Relaxed structures: Pm-3m TaIr3(110) on I4/mmm Bi2O2Se(103)

3 cells of TaIr3(110) on 2 of Bi2O2Se(103), with [001] along [010]; the film is strained by +2.4% and +0.0% in the plane and −0.2% along its normal. The learned potential PET-MAD placed the film on the substrate, for up to three pairs of terminations. DFT then relaxed up to 6 Å on each side of the interface, with the rest of the substrate held and the rest of the film rigid, and the same atoms of each slab alone.

The interface (32 Bi, 45 Ir, 32 O, 16 Se and 15 Ta atoms), relaxed in r2SCAN+rVV10:
140
Lattice="3.8845 0 0 0 16.8887 0 0 0 50.4" pbc="T T F"
O 1.914 6.685 7.541
O 3.856 15.13 7.541
Bi 1.919 4.446 8.07
Bi 3.861 12.89 8.07
Se 3.872 1.992 8.335
Se 1.93 10.436 8.335
Bi 3.804 7.522 8.374
Bi 1.862 15.966 8.374
O 3.864 5.377 8.879
O 1.922 13.822 8.879
O 1.933 4.138 10.265
O 3.875 12.583 10.265
Bi 1.938 1.848 10.668
Bi 3.88 10.293 10.668
Se 1.968 7.634 10.899
Se 0.026 16.078 10.899
Bi 3.873 4.982 11.218
Bi 1.931 13.427 11.218
O 3.877 2.798 11.686
O 1.934 11.242 11.686
O 1.942 1.405 13.05
O 0 9.85 13.05
Bi 0 7.597 13.586
Bi 1.942 16.041 13.586
Se 1.942 4.957 13.753
Se 0 13.402 13.753
Bi 0 2.318 13.92
Bi 1.942 10.763 13.92
O 0 0.065 14.456
O 1.942 8.509 14.456
O 0 7.169 15.862
O 1.942 15.614 15.862
Bi 0 4.916 16.397
Bi 1.942 13.361 16.397
Se 1.942 2.277 16.565
Se 0 10.721 16.565
Bi 1.942 8.082 16.732
Bi 0 16.527 16.732
O 1.942 5.829 17.267
O 0 14.274 17.267
O 0 4.489 18.673
O 1.942 12.933 18.673
Bi 0 2.236 19.209
Bi 1.942 10.68 19.209
Se 0 8.041 19.376
Se 1.942 16.485 19.376
Bi 1.942 5.402 19.544
Bi 0 13.846 19.544
O 1.942 3.149 20.079
O 0 11.593 20.079
O 0 1.809 21.485
O 1.942 10.253 21.485
Bi 1.942 8 22.02
Bi 0 16.444 22.02
Se 0 5.361 22.188
Se 1.942 13.805 22.188
Bi 1.942 2.721 22.355
Bi 0 11.166 22.355
O 1.942 0.469 22.891
O 0 8.913 22.891
O 1.94 7.589 24.305
O 0.013 16.192 24.32
Se 3.846 2.62 24.812
Bi 1.884 5.181 24.968
Bi 0.018 13.985 24.994
Bi 1.956 0.155 25.12
Bi 3.866 8.29 25.137
Se 2.205 11.128 25.275
O 1.977 14.913 25.601
O 3.848 6.164 25.686
O 1.842 4.25 26.942
O 0.092 13.5 27.123
Bi 0.229 11.439 27.47
Bi 3.747 3.335 27.647
Se 2.337 9.272 28.454
Se 2.089 1.009 28.694
O 3.228 5.018 29.002
Bi 0.595 7.052 28.98
Bi 0.56 14.835 28.959
O 2.532 12.087 29.197
Ir 2.526 13.672 30.606
Ir 2.537 2.391 30.725
Ir 2.589 8.002 30.695
Ta 2.518 10.809 30.691
Ta 2.589 5.096 30.768
Ta 2.567 16.472 30.787
Ir 0.597 0.987 32.008
Ir 0.583 3.757 32.044
Ir 0.597 6.578 32.009
Ir 0.612 9.441 31.984
Ir 0.592 12.232 31.982
Ir 0.613 15.051 31.969
Ta 2.543 2.377 33.447
Ir 2.539 5.179 33.438
Ta 2.546 8.004 33.377
Ir 2.542 10.829 33.408
Ta 2.547 13.614 33.37
Ir 2.549 16.444 33.394
Ir 0.604 0.949 34.772
Ir 0.606 3.773 34.78
Ir 0.61 6.594 34.763
Ir 0.602 9.413 34.754
Ir 0.602 12.224 34.755
Ir 0.606 15.037 34.761
Ir 2.546 2.369 36.135
Ta 2.546 5.183 36.135
Ir 2.546 7.999 36.135
Ta 2.546 10.812 36.135
Ir 2.546 13.628 36.135
Ta 2.546 16.442 36.135
Ir 0.604 0.962 37.504
Ir 0.604 3.776 37.508
Ir 0.604 6.592 37.504
Ir 0.604 9.405 37.508
Ir 0.604 12.221 37.504
Ir 0.604 15.035 37.508
Ta 2.545 2.371 38.897
Ir 2.547 5.185 38.879
Ta 2.545 8.001 38.897
Ir 2.547 10.815 38.879
Ta 2.545 13.63 38.897
Ir 2.547 16.444 38.879
Ir 0.605 0.964 40.231
Ir 0.603 3.774 40.23
Ir 0.605 6.593 40.231
Ir 0.603 9.403 40.23
Ir 0.605 12.223 40.231
Ir 0.603 15.033 40.23
Ir 2.549 2.371 41.589
Ir 2.549 8 41.589
Ir 2.549 13.63 41.589
Ta 2.546 5.187 41.697
Ta 2.546 10.817 41.697
Ta 2.546 16.447 41.697
Ir 0.604 0.933 42.861
Ir 0.606 3.81 42.859
Ir 0.604 6.563 42.861
Ir 0.606 9.439 42.859
Ir 0.604 12.193 42.861
Ir 0.606 15.069 42.859

The strained slab of Pm-3m TaIr3(110) alone (45 Ir and 15 Ta atoms), relaxed in r2SCAN+rVV10:
60
Lattice="3.8845 0 0 0 16.8887 0 0 0 25.6" pbc="T T F"
Ir 2.583 2.396 6.781
Ta 2.583 5.212 6.82
Ir 2.583 8.026 6.781
Ta 2.583 10.842 6.82
Ir 2.583 13.655 6.781
Ta 2.583 16.471 6.82
Ir 0.64 0.974 7.91
Ir 0.64 3.818 7.91
Ir 0.64 6.604 7.91
Ir 0.64 9.448 7.91
Ir 0.64 12.233 7.91
Ir 0.64 15.077 7.91
Ta 2.583 2.398 9.386
Ir 2.583 5.211 9.354
Ta 2.583 8.027 9.386
Ir 2.583 10.84 9.354
Ta 2.583 13.657 9.386
Ir 2.583 16.47 9.354
Ir 0.64 0.987 10.734
Ir 0.64 3.806 10.735
Ir 0.64 6.617 10.734
Ir 0.64 9.436 10.735
Ir 0.64 12.246 10.734
Ir 0.64 15.065 10.735
Ir 2.583 2.397 12.111
Ta 2.583 5.211 12.111
Ir 2.583 8.027 12.111
Ta 2.583 10.84 12.111
Ir 2.583 13.656 12.111
Ta 2.583 16.47 12.111
Ir 0.64 0.99 13.479
Ir 0.64 3.803 13.484
Ir 0.64 6.62 13.479
Ir 0.64 9.433 13.484
Ir 0.64 12.249 13.479
Ir 0.64 15.063 13.484
Ta 2.582 2.399 14.873
Ir 2.583 5.213 14.854
Ta 2.582 8.029 14.873
Ir 2.583 10.842 14.854
Ta 2.582 13.658 14.873
Ir 2.583 16.472 14.854
Ir 0.642 0.992 16.207
Ir 0.64 3.802 16.206
Ir 0.642 6.621 16.207
Ir 0.64 9.431 16.206
Ir 0.642 12.251 16.207
Ir 0.64 15.061 16.206
Ir 2.585 2.399 17.564
Ir 2.585 8.028 17.564
Ir 2.585 13.658 17.564
Ta 2.583 5.215 17.672
Ta 2.583 10.845 17.672
Ta 2.583 16.474 17.672
Ir 0.64 0.961 18.836
Ir 0.642 3.838 18.835
Ir 0.64 6.591 18.836
Ir 0.642 9.467 18.835
Ir 0.64 12.22 18.836
Ir 0.642 15.097 18.835

The interface (32 Bi, 45 Ir, 32 O, 16 Se and 15 Ta atoms), relaxed in r2SCAN+rVV10:
140
Lattice="3.8845 0 0 0 16.8887 0 0 0 48" pbc="T T F"
O 1.914 6.685 6.52
O 3.856 15.13 6.52
Bi 1.919 4.446 7.049
Bi 3.861 12.89 7.049
Se 3.872 1.992 7.314
Se 1.93 10.436 7.314
Bi 3.804 7.522 7.353
Bi 1.862 15.966 7.353
O 3.864 5.377 7.858
O 1.922 13.822 7.858
O 1.933 4.138 9.244
O 3.875 12.583 9.244
Bi 1.938 1.848 9.647
Bi 3.88 10.293 9.647
Se 1.968 7.634 9.877
Se 0.026 16.078 9.877
Bi 3.873 4.982 10.197
Bi 1.931 13.427 10.197
O 3.877 2.798 10.665
O 1.934 11.242 10.665
O 1.942 1.405 12.029
O 0 9.85 12.029
Bi 0 7.597 12.565
Bi 1.942 16.041 12.565
Se 1.942 4.957 12.732
Se 0 13.402 12.732
Bi 0 2.318 12.899
Bi 1.942 10.763 12.899
O 0 0.065 13.435
O 1.942 8.509 13.435
O 0 7.169 14.841
O 1.942 15.614 14.841
Bi 0 4.916 15.376
Bi 1.942 13.361 15.376
Se 1.942 2.277 15.543
Se 0 10.721 15.543
Bi 1.942 8.082 15.711
Bi 0 16.527 15.711
O 1.942 5.829 16.246
O 0 14.274 16.246
O 0 4.489 17.652
O 1.942 12.933 17.652
Bi 0 2.236 18.188
Bi 1.942 10.68 18.188
Se 0 8.041 18.355
Se 1.942 16.485 18.355
Bi 1.942 5.402 18.523
Bi 0 13.846 18.523
O 1.942 3.149 19.058
O 0 11.593 19.058
O 0 1.809 20.464
O 1.942 10.253 20.464
Bi 1.942 8 20.999
Bi 0 16.444 20.999
Se 0 5.361 21.167
Se 1.942 13.805 21.167
Bi 1.942 2.721 21.334
Bi 0 11.166 21.334
O 1.942 0.469 21.87
O 0 8.913 21.87
O 1.95 7.595 23.266
O 0.013 16.059 23.287
Bi 1.965 5.344 23.787
Se 0.014 2.516 23.919
Bi 0.025 13.87 23.866
Bi 0.004 8.615 24.041
Se 1.933 10.914 23.988
Bi 1.946 0.245 24.087
O 0.023 6.224 24.552
O 1.958 14.688 24.678
O 1.973 5.168 26.006
O 0.043 13.245 26.08
Bi 0.048 5.764 26.796
Bi 3.836 11.102 26.91
Bi 1.997 14.191 27.027
Se 0.168 16.592 27.329
O 0.064 3.757 27.442
Bi 2.223 2.208 27.582
O 1.841 12.022 27.634
Se 2.179 8.406 28.084
Ir 0.352 1.012 29.425
Ir 0.526 3.876 29.446
Ir 0.361 9.492 29.413
Ir 0.48 12.28 29.439
Ir 0.392 15.135 29.423
Ir 0.498 6.671 29.456
Ta 2.369 2.451 30.712
Ir 2.36 10.87 30.742
Ta 2.403 13.726 30.661
Ir 2.411 5.272 30.76
Ta 2.391 8.074 30.752
Ir 2.35 16.516 30.788
Ir 0.435 1.039 32.11
Ir 0.435 3.855 32.128
Ir 0.428 6.67 32.133
Ir 0.425 9.486 32.125
Ir 0.422 12.301 32.117
Ir 0.43 15.099 32.117
Ta 2.387 5.25 33.444
Ta 2.374 10.896 33.428
Ta 2.369 16.519 33.435
Ir 2.378 2.447 33.47
Ir 2.378 8.085 33.482
Ir 2.368 13.706 33.468
Ir 0.434 1.037 34.834
Ir 0.434 3.851 34.838
Ir 0.434 6.667 34.834
Ir 0.434 9.48 34.838
Ir 0.434 12.296 34.834
Ir 0.434 15.11 34.838
Ta 2.376 2.443 36.207
Ir 2.376 5.259 36.207
Ta 2.376 8.073 36.207
Ir 2.376 10.889 36.207
Ta 2.376 13.702 36.207
Ir 2.376 16.518 36.207
Ir 0.434 1.034 37.585
Ir 0.434 3.853 37.584
Ir 0.434 6.663 37.585
Ir 0.434 9.483 37.584
Ir 0.434 12.293 37.585
Ir 0.434 15.112 37.584
Ir 2.375 2.443 38.952
Ta 2.374 5.259 38.957
Ir 2.375 8.073 38.952
Ta 2.374 10.889 38.957
Ir 2.375 13.703 38.952
Ta 2.374 16.518 38.957
Ir 0.433 1.06 40.395
Ir 0.434 3.824 40.394
Ir 0.433 6.689 40.395
Ir 0.434 9.453 40.394
Ir 0.433 12.319 40.395
Ir 0.434 15.083 40.394
Ta 2.377 2.446 41.517
Ta 2.377 8.076 41.517
Ta 2.377 13.706 41.517
Ir 2.377 5.254 41.552
Ir 2.377 10.883 41.552
Ir 2.377 16.513 41.552

The strained slab of Pm-3m TaIr3(110) alone (45 Ir and 15 Ta atoms), relaxed in r2SCAN+rVV10:
60
Lattice="3.8845 0 0 0 16.8887 0 0 0 25.6" pbc="T T F"
Ir 0.491 1.066 6.773
Ir 0.491 3.784 6.773
Ir 0.491 6.696 6.773
Ir 0.491 9.413 6.773
Ir 0.491 12.325 6.773
Ir 0.491 15.043 6.773
Ta 2.433 2.426 7.966
Ir 2.434 5.24 8.046
Ta 2.433 8.055 7.966
Ir 2.434 10.869 8.046
Ta 2.433 13.685 7.966
Ir 2.434 16.499 8.046
Ir 0.492 1.008 9.412
Ir 0.491 3.843 9.412
Ir 0.492 6.637 9.412
Ir 0.491 9.472 9.412
Ir 0.492 12.267 9.412
Ir 0.491 15.102 9.412
Ta 2.433 5.239 10.742
Ta 2.433 10.869 10.742
Ta 2.433 16.498 10.742
Ir 2.433 2.425 10.767
Ir 2.433 8.054 10.767
Ir 2.433 13.684 10.767
Ir 0.491 1.017 12.115
Ir 0.491 3.831 12.12
Ir 0.491 6.647 12.115
Ir 0.491 9.46 12.12
Ir 0.491 12.277 12.115
Ir 0.491 15.09 12.12
Ta 2.434 2.423 13.489
Ir 2.433 5.239 13.488
Ta 2.434 8.053 13.489
Ir 2.433 10.869 13.488
Ta 2.434 13.682 13.489
Ir 2.433 16.498 13.488
Ir 0.492 1.014 14.867
Ir 0.492 3.833 14.865
Ir 0.492 6.643 14.867
Ir 0.492 9.463 14.865
Ir 0.492 12.273 14.867
Ir 0.492 15.092 14.865
Ir 2.433 2.424 16.234
Ta 2.431 5.239 16.238
Ir 2.433 8.053 16.234
Ta 2.431 10.869 16.238
Ir 2.433 13.683 16.234
Ta 2.431 16.498 16.238
Ir 0.491 1.04 17.676
Ir 0.491 3.804 17.675
Ir 0.491 6.669 17.676
Ir 0.491 9.433 17.675
Ir 0.491 12.299 17.676
Ir 0.491 15.063 17.675
Ta 2.434 2.426 18.799
Ir 2.434 5.234 18.834
Ta 2.434 8.056 18.799
Ir 2.434 10.863 18.834
Ta 2.434 13.685 18.799
Ir 2.434 16.493 18.834
